Relaxed crystal structures

Al2S3 (I41/amd), relaxed in HSE06:
{"group": "I4_1/amd", "origin": 2, "cell": {"a": 7.038, "c": 29.953}, "sites": [["Al", "8c", 0, 0, 0], ["Al", "8e", 0, 0.25, 0.2046], ["Al", "16h", 0, 0.0201, 0.6685], ["S", "16h", 0, 0.0073, 0.7496], ["S", "16h", 0, 0.0135, 0.0777], ["S", "16h", 0, 0.0197, 0.4129]]}

Al2O3 (R-3c), relaxed in HSE06:
{"group": "R-3c", "cell": {"a": 4.753, "c": 12.978}, "sites": [["Al", "12c", 0, 0, 0.1481], ["O", "18e", 0.3061, 0, 0.25]]}

YAlSe3 (Pm), relaxed in HSE06:
{"group": "Pm", "cell": {"a": 7.368, "b": 3.905, "c": 10.325, "beta": 106.43}, "sites": [["Y", "1a", 0, 0, 0], ["Y", "1a", 0.0084, 0, 0.3737], ["Al", "1b", 0.2084, 0.5, 0.6536], ["Al", "1b", 0.5731, 0.5, 0.0074], ["Se", "1a", 0.3571, 0, 0.5891], ["Se", "1a", 0.6491, 0, 0.1505], ["Se", "1b", 0.1294, 0.5, 0.213], ["Se", "1b", 0.2355, 0.5, 0.8945], ["Se", "1b", 0.7474, 0.5, 0.8514], ["Se", "1b", 0.8856, 0.5, 0.5234]]}

YAlSe3 (P21/c), relaxed in HSE06:
{"group": "P2_1/c", "cell": {"a": 13.554, "b": 12.048, "c": 7.168, "beta": 108.65}, "sites": [["Y", "4e", 0.2543, 0.6511, 0.2076], ["Y", "4e", 0.26, 0.0272, 0.201], ["Al", "4e", 0.0449, 0.3356, 0.3258], ["Al", "4e", 0.5599, 0.8348, 0.2299], ["Se", "4e", 0.858, 0.3416, 0.2024], ["Se", "4e", 0.1241, 0.5073, 0.31], ["Se", "4e", 0.1036, 0.314, 0.6728], ["Se", "4e", 0.3714, 0.8366, 0.116], ["Se", "4e", 0.6159, 1.0021, 0.4011], ["Se", "4e", 0.6237, 0.6842, 0.454]]}

Al2O3 (Pna21), relaxed in HSE06:
{"group": "Pna2_1", "cell": {"a": 4.831, "b": 8.3, "c": 8.929}, "sites": [["Al", "4a", 0.6835, 0.8398, 0], ["Al", "4a", 0.1859, 0.346, 0.7781], ["Al", "4a", 0.8228, 0.6522, 0.6908], ["Al", "4a", 0.673, 0.4696, 0.9901], ["O", "4a", 0.3432, 0.8389, 0.8898], ["O", "4a", 0.0219, 0.488, 0.6254], ["O", "4a", 0.4813, 0.6687, 0.6312], ["O", "4a", 0.5205, 0.6757, 0.1188], ["O", "4a", 0.843, 0.3315, 0.8639], ["O", "4a", 0.3427, 0.4989, 0.8959]]}

Al2O3 (C2/m), relaxed in HSE06:
{"group": "C2/m", "cell": {"a": 11.8, "b": 2.908, "c": 5.614, "beta": 104.07}, "sites": [["Al", "4i", 0.0903, 0, 0.7958], ["Al", "4i", 0.342, 0, 0.6825], ["O", "4i", 0.1603, 0, 0.1092], ["O", "4i", 0.495, 0, 0.2574], ["O", "4i", 0.8265, 0, 0.4327]]}
